Relaxed structures: amorphous Hf62Si25Zr13 oxide

A learned potential made each cell by melting and quenching, and DFT then relaxed it at 0 K.

A cell of the glass, with its volume free (Hf21O66Si8Zr4), relaxed in r2SCAN+rVV10:
99
Lattice="10.9284 0 0 0 10.9284 0 0 0 10.9284" pbc="T T T"
O 8.524 3.348 0.249
Hf 0.42 10.59 0.246
Si 1.323 5.24 0.31
O 4.637 10.225 0.281
O 2.665 4.193 0.378
O 7.676 5.851 0.642
O 9.875 8.928 0.592
Hf 4.809 1.411 0.739
O 10.863 4.43 0.661
O 9.943 1.226 0.783
O 7.831 10.364 0.862
O 5.244 7.352 1.321
Hf 6.149 9.36 1.407
O 2.992 1.416 1.553
Hf 8.121 1.37 1.56
O 1.779 6.198 1.561
Hf 8.826 4.826 1.783
Hf 3.89 5.961 1.796
Si 9.267 8.222 1.925
O 9.904 6.718 1.961
O 0.925 10.646 2.144
O 5.941 0.375 2.273
O 7.697 8.172 2.386
O 5.5 5.046 2.588
O 4.839 2.521 2.747
O 7.765 3.125 2.661
Si 3.259 2.082 3.003
O 9.949 9.102 3.162
O 8.705 0.632 3.316
O 2.295 3.272 3.416
Hf 0.569 6.703 3.392
Hf 6.18 6.952 3.37
O 1.549 8.429 3.429
O 5.435 9.018 3.365
Si 0.595 9.695 3.352
O 7.796 5.568 3.491
O 10.453 4.655 3.644
O 4.043 6.781 3.568
Hf 6.279 3.7 3.959
O 3.29 0.825 4.156
Zr 5.303 10.827 4.192
O 1.942 5.806 4.444
O 10.124 7.048 4.744
O 0.332 10.47 4.747
Zr 9.026 10.426 4.785
Hf 1.041 3.943 4.882
O 4.503 4.084 4.968
O 7.053 10.226 5.118
Zr 9.114 5.398 5.193
O 5.843 1.792 5.323
O 0.601 2.114 5.27
O 5.911 6.635 5.304
Hf 3.754 6.045 5.517
Hf 1.823 0.65 5.727
O 7.312 4.329 5.748
O 8.628 0.952 6.226
O 10.553 4.569 6.39
O 4.968 10.253 6.42
O 2.285 4.719 6.575
O 3.735 7.726 6.575
O 2.417 9.929 6.642
O 8.51 6.777 6.707
Hf 6.685 0.501 6.849
O 3.095 1.879 6.848
Hf 4.633 3.165 6.764
O 9.596 9.395 6.814
Si 3.796 9.252 7.086
O 4.8 5.115 7.202
Hf 6.623 5.949 7.169
Si 9.587 7.848 7.445
O 0.094 7.102 7.482
O 0.762 0.887 7.584
Hf 9.753 0.471 7.834
Hf 0.884 5.326 7.849
O 6.104 2.205 7.929
O 6.15 7.292 8.444
O 7.671 10.683 8.448
Hf 2.087 2.008 8.694
O 4.045 9.388 8.704
O 0.648 3.491 8.836
O 3.441 3.6 8.789
O 9.022 2.176 8.883
O 8.979 7.91 8.947
O 6.966 4.859 9.027
O 10.122 10.468 9.526
Hf 7.171 2.924 9.568
O 3.622 0.948 9.716
O 1.318 5.891 9.784
Hf 8.369 9.48 9.966
Si 3.541 10.233 9.974
Si 3.909 4.21 10.201
O 1.034 1.435 10.315
Hf 6.307 6.54 10.272
Zr 10.37 2.756 10.39
O 4.414 5.729 10.484
O 2.086 9.779 10.457
O 6.78 8.454 10.62
O 5.111 3.256 10.712
O 6.742 1.487 10.902

A cell of the glass, with its volume free (Hf20O66Si8Zr5), relaxed in r2SCAN+rVV10:
99
Lattice="10.656 0 0 0 10.656 0 0 0 10.656" pbc="T T T"
O 3.787 2.899 0.101
O 5.979 1.165 0.368
O 3.658 0.174 0.52
O 9.328 6.297 0.467
O 2.028 8.666 0.674
Hf 7.634 2.351 0.851
Zr 10.426 7.902 1.1
O 6.193 9.074 1.127
Si 2.627 7.127 1.186
O 10.292 10.024 1.152
O 1.178 6.442 1.287
O 8.065 4.399 1.391
O 7.025 6.658 1.399
O 1.832 2.026 1.505
O 3.833 5.032 1.471
O 0 4.138 1.572
Hf 1.665 10.536 1.611
Si 9.469 5.199 1.697
Hf 5.187 0.04 1.982
O 9.267 1.937 2.004
O 6.066 3.135 1.99
Hf 5.861 5.13 1.957
Zr 3.588 3.101 2.238
O 8.809 8.574 2.53
O 7.179 0.795 2.645
O 3.373 7.431 2.573
Hf 9.158 10.653 2.771
Hf 0.308 2.675 2.85
Hf 6.881 7.934 2.885
O 3.206 10.104 2.853
O 9.64 6.135 3.009
O 4.523 1.563 3.146
O 0.802 8.507 3.132
O 0.464 0.668 3.183
O 5.75 6.407 3.633
O 4.779 4.111 3.703
O 2.124 3.233 3.772
O 5.713 9.445 3.751
Hf 6.161 2.505 4.09
Hf 2.684 8.691 4.091
O 7.859 3.57 4.289
Zr 9.895 7.677 4.339
O 7.856 7.576 4.686
O 9.359 9.966 4.651
O 10.392 3.291 4.771
Hf 4.851 5.506 5.219
O 6.185 0.935 5.312
Si 5.602 10.094 5.291
O 0.813 6.564 5.38
O 3.454 7.223 5.428
Si 8.957 3.813 5.455
O 3.981 10.033 5.536
O 1.511 9.459 5.586
Zr 1.716 3.139 5.749
O 5.622 3.573 5.936
O 9.117 5.378 5.902
O 2.913 4.939 5.959
Si 2.223 6.424 6.161
O 1.019 1.285 6.279
O 3.522 2.146 6.345
Hf 10.388 10.254 6.338
O 6.365 9.234 6.408
O 6.033 6.253 6.538
O 9.659 8.139 6.507
Hf 7.404 7.596 6.65
O 8.628 2.898 6.763
Hf 2.666 0.114 6.925
Si 4.8 2.879 7.163
O 0.711 4.313 7.159
Hf 10.196 6.265 7.355
O 1.784 6.885 7.687
O 9.096 0.218 7.786
O 5.784 1.813 8.021
O 0.956 9.862 7.99
O 4.353 4.054 8.17
O 8.369 6.607 8.173
Hf 7.909 1.93 8.322
O 3.539 9.588 8.421
O 3.098 1.378 8.595
Si 0.478 4.002 8.767
O 0.183 2.455 9.076
O 10.032 5.112 9.056
Zr 2.08 8.426 9.177
O 6.214 9.884 9.222
Hf 4.774 0.524 9.521
O 7.729 3.465 9.592
O 1.888 4.196 9.572
O 6.524 7.355 9.619
Hf 9.939 10.272 9.625
O 0.105 8.26 9.699
Hf 3.918 4.798 9.98
Hf 7.695 5.72 9.97
O 8.579 1.104 10.11
Hf 1.987 2.098 10.062
Si 6.855 8.802 10.242
O 1.163 0.281 10.264
O 3.247 6.813 10.305
O 8.462 9.009 10.343
O 5.833 4.993 10.504

A cell of the glass, with its volume free (Hf21O68Si9Zr4), relaxed in r2SCAN+rVV10:
102
Lattice="11.0687 0 0 0 11.0687 0 0 0 11.0687" pbc="T T T"
O 10.053 1.496 0.05
O 11 7.312 0.055
Hf 8.054 1.085 0.189
O 7.988 8.447 0.448
O 2.938 0.54 0.639
O 0.808 10.094 0.61
O 7.782 3.205 0.686
Si 3.159 2.144 0.927
Si 8.959 4.338 0.885
O 3.649 4.987 0.889
O 1.672 2.802 1.132
O 8.481 5.837 1.135
O 10.321 3.762 1.467
Hf 1.435 7.57 1.502
Si 2.06 10.541 1.52
O 7.581 10.85 1.594
Si 7.44 9.243 1.821
O 1.12 5.714 1.902
O 5.863 8.854 1.904
O 2.93 9.222 1.912
O 4.299 2.317 2.002
Si 3.677 5.31 2.455
O 3.362 6.893 2.647
Zr 0.75 4.009 2.869
O 1.679 0.124 2.958
O 0.324 8.343 3.015
O 8.299 8.812 3.089
O 5.091 4.876 3.199
Hf 4.494 8.578 3.248
O 2.772 4.185 3.307
O 10.998 2.183 3.46
Hf 4.295 2.805 3.947
Hf 9.92 8.815 4.199
O 10.856 4.917 4.328
O 8.14 4.751 4.407
O 5.746 7.263 4.363
Si 2.347 0.045 4.462
O 3.635 0.979 4.456
Si 10.714 1.207 4.644
O 5.326 9.75 4.622
O 9.778 10.918 4.598
Hf 6.28 5.324 4.772
O 9.265 7.017 4.838
O 5.999 3.165 4.945
O 2.569 9.542 4.87
Si 9.486 5.41 4.959
O 1.082 0.693 5.349
O 2.851 6.533 5.419
O 3.577 3.369 5.72
Hf 6.34 8.596 5.816
O 10.048 1.871 5.988
O 8.349 9.264 6.031
Hf 1.849 8.045 6.091
O 10.922 8.388 6.104
O 5.093 5.262 6.436
Hf 8.775 0.223 6.605
O 9.641 5.342 6.613
O 7.272 6.78 6.56
Hf 2.944 5.01 6.757
O 7.221 1.512 6.932
Hf 5.355 3.022 6.9
O 1.225 3.68 6.858
Zr 9.218 7.457 7.088
O 5.155 8.175 7.334
Hf 0.676 1.706 7.397
O 2.513 0.965 7.453
O 1.316 6.258 7.47
O 6.772 4.113 7.789
O 10.253 0.259 7.944
O 2.376 8.513 7.918
Hf 11.032 4.748 8.009
O 7.274 10.495 8.012
O 3.804 3.668 8.188
Zr 5.97 6.234 8.177
O 5.178 1.444 8.28
Si 6.727 0.93 8.53
O 3.813 6.195 8.584
O 10.593 2.921 8.655
O 10.273 6.558 8.772
O 8.523 8.298 8.827
O 0.158 9.152 9.103
Hf 3.345 0.989 9.187
O 7.772 5.963 9.239
Hf 3.946 8.353 9.183
O 7.714 2.028 9.35
Hf 1.018 7.454 9.267
O 3.928 10.248 9.52
O 1.203 1.303 9.607
Hf 7.388 4.037 9.682
O 1.357 4.658 9.724
O 5.834 7.871 9.733
Hf 7.197 9.396 9.796
Hf 3.573 4.667 9.998
O 5.603 4.811 9.996
Hf 10.835 10.823 10.009
O 6.429 0.229 10.151
O 9.486 4.464 10.343
O 8.892 10.542 10.309
O 3.631 2.613 10.502
Hf 9.088 6.922 10.544
O 2.561 7.633 10.594
Zr 0.216 3.026 10.655

A cell of the glass, with its volume free (Hf21O66Si8Zr4), relaxed in r2SCAN+rVV10:
99
Lattice="10.9057 0 0 0 10.9057 0 0 0 10.9057" pbc="T T T"
O 4.488 9.039 0.417
O 8.238 0.745 0.468
Si 6.617 0.659 0.596
O 1.332 6.333 0.565
O 10.688 1.047 0.743
O 8.396 8.487 0.731
O 5.882 2.08 0.845
Zr 1.517 0.124 0.931
O 4.511 6.432 0.954
O 3.543 0.245 1.118
Hf 9.382 10.044 1.117
Zr 3.04 4.715 1.289
O 0.392 9.423 1.506
O 7.175 6.184 1.561
O 6.294 10.452 1.731
Si 5.698 6.064 2.087
Zr 1.068 7.536 2.191
O 5.201 4.55 2.294
O 3.23 2.998 2.392
Hf 4.499 9.887 2.425
O 2.891 8.553 2.524
Hf 5.469 2.58 2.734
O 2.515 5.962 2.878
O 10.115 7.53 2.868
O 1.394 0.853 3.017
O 7.267 1.89 3.122
O 8.781 10.33 3.128
O 5.337 7.06 3.313
O 4.499 0.834 3.398
O 9.737 1.668 3.689
Si 8.31 0.896 3.773
Si 0.175 0.921 4.124
Hf 2.905 1.858 4.118
O 7.616 8.041 4.22
Hf 3.254 7.345 4.264
Hf 9.413 8.639 4.337
O 1.281 7.86 4.437
O 4.379 9.083 4.516
O 4.938 3.098 4.753
O 10.904 10.454 4.965
O 2.649 3.636 5.121
O 0.876 1.913 5.223
O 4.461 5.786 5.199
Hf 6.332 6.977 5.225
O 7.773 0.548 5.258
O 7.658 5.521 5.29
O 2.881 0.33 5.525
Si 4.123 4.23 5.601
O 10.18 4.27 5.61
O 9.851 6.94 5.759
Si 9.124 5.435 5.985
O 1.715 5.652 6.054
O 8.72 9.388 6.237
Hf 0.881 7.319 6.34
O 6.245 8.946 6.266
Si 7.272 10.332 6.321
Hf 1.06 3.801 6.406
Hf 4.128 9.927 6.392
O 5.746 0.388 6.639
O 2.921 8.129 6.563
Hf 1.135 0.348 6.812
O 4.081 4.166 7.226
O 5.976 6.662 7.404
O 0.514 9.18 7.375
O 1.741 2.132 7.532
O 8.924 5.222 7.579
O 10.316 0.61 7.934
O 2.664 10.448 7.914
O 6.491 3.491 8.021
O 7.533 10.438 7.998
Hf 9.559 9.506 8.152
Hf 6.253 1.459 8.332
O 1.437 4.407 8.339
Hf 6.47 8.399 8.309
O 4.642 9.325 8.499
Hf 5.306 5.019 8.632
O 0.885 6.989 8.574
Hf 2.32 8.44 8.676
O 4.337 1.692 8.851
O 8.361 7.978 8.877
Hf 8.381 4.068 9.038
O 8.062 2.007 9.136
Hf 2.667 2.959 9.216
O 3.59 7.074 9.524
O 10.247 3.314 9.586
Hf 9.825 1.355 9.836
O 6.94 5.146 9.883
Hf 0.533 5.304 9.897
Zr 3.839 10.831 9.925
O 6.006 0.196 10.035
O 9.873 10.118 9.999
O 2.131 1.24 10.15
O 4.083 4.297 10.053
O 6.072 7.493 10.079
O 9.488 5.605 10.298
O 2.124 9.548 10.297
Si 4.564 7.586 10.705
Hf 7.98 6.815 10.76
O 1.719 3.874 10.892

A cell of the glass, with its volume free (Hf20O66Si8Zr5), relaxed in r2SCAN+rVV10:
99
Lattice="10.9996 0 0 0 10.9996 0 0 0 10.9996" pbc="T T T"
Zr 1.914 2.967 0.154
O 1.219 1.117 0.405
O 3.687 2.289 0.534
O 4.793 9.003 0.476
Hf 0.317 6.032 0.674
Zr 3.547 7.382 0.759
O 0.019 3.991 0.952
O 5.918 0.312 1.12
O 5.975 3.833 1.21
O 1.782 9.698 1.17
O 2.284 4.858 1.308
O 8.957 2.654 1.622
O 7.121 6.251 1.552
O 10.192 8.797 1.701
O 1.459 7.286 1.817
Hf 5.066 2.011 1.907
Si 0.774 8.77 2.094
O 9.983 5.97 2.222
Zr 8.625 7.555 2.213
O 4.353 5.97 2.317
Hf 5.042 9.824 2.387
Si 3.206 4.821 2.64
O 3.639 8.354 2.571
O 6.887 9.051 2.651
Hf 9.858 3.915 2.829
O 3.847 3.386 3.028
Hf 6.34 4.754 3.025
O 4.22 0.517 3.098
O 6.521 2.525 3.283
O 0.409 2.738 3.31
O 8.136 4.712 3.625
O 0.803 9.026 3.649
O 2.818 5.309 4.164
Hf 3.922 7.277 4.211
O 8.552 7.867 4.165
O 4.833 9.206 4.53
O 5.764 6.513 4.577
Hf 6.953 9.305 4.726
O 5.54 4.106 4.826
O 6.291 0.196 4.859
O 2.555 1.819 4.919
O 9.924 3.703 5.138
Hf 3.922 0.2 5.245
Hf 0.592 2.244 5.165
Si 1.378 9.01 5.17
Hf 6.619 2.184 5.258
Hf 3.516 3.543 5.309
O 2.119 10.413 5.261
O 2.451 7.801 5.36
O 10.518 6.296 5.555
O 8.693 10.022 5.589
O 4.779 1.981 5.931
Si 9.645 5.028 6.031
Hf 9.407 7.915 6.012
O 10.382 1.002 6.071
O 0.095 8.883 6.124
Hf 6.193 5.406 6.276
O 8.208 5.815 6.306
O 1.565 3.609 6.38
O 6.936 8.256 6.423
Si 9.113 0.201 6.654
O 7.836 1.238 6.821
O 6.963 3.567 6.828
O 4.26 4.511 6.913
O 3.836 10.754 7.224
O 10.06 4.688 7.608
O 5.378 6.54 7.786
O 8.796 7.806 8.035
O 2.229 5.993 8.133
O 9.424 10.475 8.056
O 2.539 8.603 8.176
Zr 1.021 4.162 8.279
Hf 6.661 8.012 8.349
Zr 6.883 2.314 8.519
Si 3.521 9.848 8.477
O 0.078 7.651 8.603
Hf 4.142 5.13 8.799
Si 1.667 7.389 8.781
O 5.021 9.206 8.895
O 5.702 0.896 9.145
Hf 9.364 6.07 9.121
O 5.802 3.986 9.32
O 2.725 3.809 9.442
Hf 9.735 9.121 9.425
O 7.344 6.503 9.487
O 0.327 2.751 9.559
O 8.326 1.798 9.711
O 0.195 5.344 9.779
O 7.597 9.349 9.882
O 2.911 10.567 9.857
O 0.286 10.057 10.099
O 8.559 4.496 10.302
Hf 5.97 10.393 10.348
O 2.011 7.24 10.394
O 4.717 6.154 10.547
Hf 9.61 2.852 10.778
O 9.701 7.206 10.783
Si 1.57 10.654 10.847
Hf 6.607 5.188 10.858

A cell of the glass, with its volume free (Hf21O68Si9Zr4), relaxed in r2SCAN+rVV10:
102
Lattice="10.8601 0 0 0 10.8601 0 0 0 10.8601" pbc="T T T"
O 5.717 1.728 0.146
Hf 6.421 5.594 0.202
O 5.404 9.774 0.332
Hf 4.174 3.254 0.465
O 1.795 6.391 0.463
Hf 1.065 2.534 0.856
O 1.572 9.344 0.867
Hf 9.115 3.966 1
O 5.997 7.374 0.968
O 3.587 0.241 1.339
O 7.502 0.366 1.278
O 2.426 4 1.298
O 5.823 4.128 1.444
O 8.316 5.848 1.464
O 10.072 2.192 1.63
O 10.215 10.435 1.714
O 10.485 7.431 1.911
Hf 5.42 0.281 2.027
Hf 1.327 5.611 2.204
O 1.675 1.527 2.468
O 4.269 2.505 2.515
O 10.529 4.555 2.54
Si 9.04 6.959 2.454
Hf 8.762 1.209 2.743
O 8.122 3.316 2.673
O 8.007 8.162 2.656
Hf 0.598 9.147 2.727
Hf 6.084 7.546 2.992
Si 3.022 1.739 3.286
O 5.851 9.62 3.343
O 6.591 1.435 3.367
Hf 6.11 3.426 3.379
O 1.467 7.236 3.415
O 2.535 9.362 3.468
O 6.339 5.64 3.555
O 4.193 7.3 3.591
O 2.536 5.05 3.739
O 3.865 0.587 4.035
O 9.215 6.253 3.97
Si 2.795 7.82 4.116
O 9.819 2.169 4.327
O 8.577 10.684 4.253
Hf 9.212 4.146 4.381
O 10.267 8.719 4.502
O 0.543 10.817 4.461
O 2.411 2.639 4.61
O 4.721 3.982 4.901
Si 3.098 4.159 4.911
O 7.332 3.744 5.005
O 6.853 7.806 5.14
Hf 6.805 9.794 5.103
Si 9.934 10.23 5.14
Zr 2.879 10.226 5.355
Zr 6.201 5.572 5.637
Hf 0.509 1.943 5.671
O 10.832 3.966 5.662
O 2.628 8.252 5.668
Hf 9.264 7.389 5.774
O 4.816 9.86 6.105
O 8.246 5.69 6.246
O 8.695 9.397 6.254
O 10.127 0.446 6.423
O 2.604 4.571 6.401
O 0.148 6.715 6.354
O 2.082 0.747 6.568
O 4.635 6.221 6.596
O 6.7 0.164 6.908
Hf 0.772 5.115 7.188
Si 5.363 10.265 7.616
O 6.26 4.66 7.67
Hf 8.548 0.099 7.783
O 0.818 2.636 7.792
O 8.729 2.009 7.911
Hf 4.18 4.906 8.038
O 9.007 7.392 7.987
O 3.846 2.965 8.068
O 9.944 4.717 8.261
Zr 7.962 5.514 8.318
Hf 2.592 1.505 8.442
O 6.025 9.043 8.421
O 4.246 0.131 8.528
O 2.169 5.788 8.694
O 10.008 9.787 8.762
Hf 10.04 2.845 9.079
Si 9.788 8.185 9.142
O 6.752 6.788 9.426
O 0.439 7.699 9.493
O 1.892 10.644 9.519
O 7.512 0.011 9.607
O 3.151 8.022 9.808
Si 1.925 6.971 9.851
O 4.69 4.828 10.108
O 0.092 1.362 10.203
O 8.004 4.648 10.164
Hf 6.786 8.695 10.233
O 2.68 2.198 10.395
O 8.833 8.395 10.442
O 8.39 2.321 10.579
Hf 3.342 9.856 10.649
Zr 0.129 10.273 10.647
Si 7.253 1.188 10.732
O 10.774 3.962 10.707
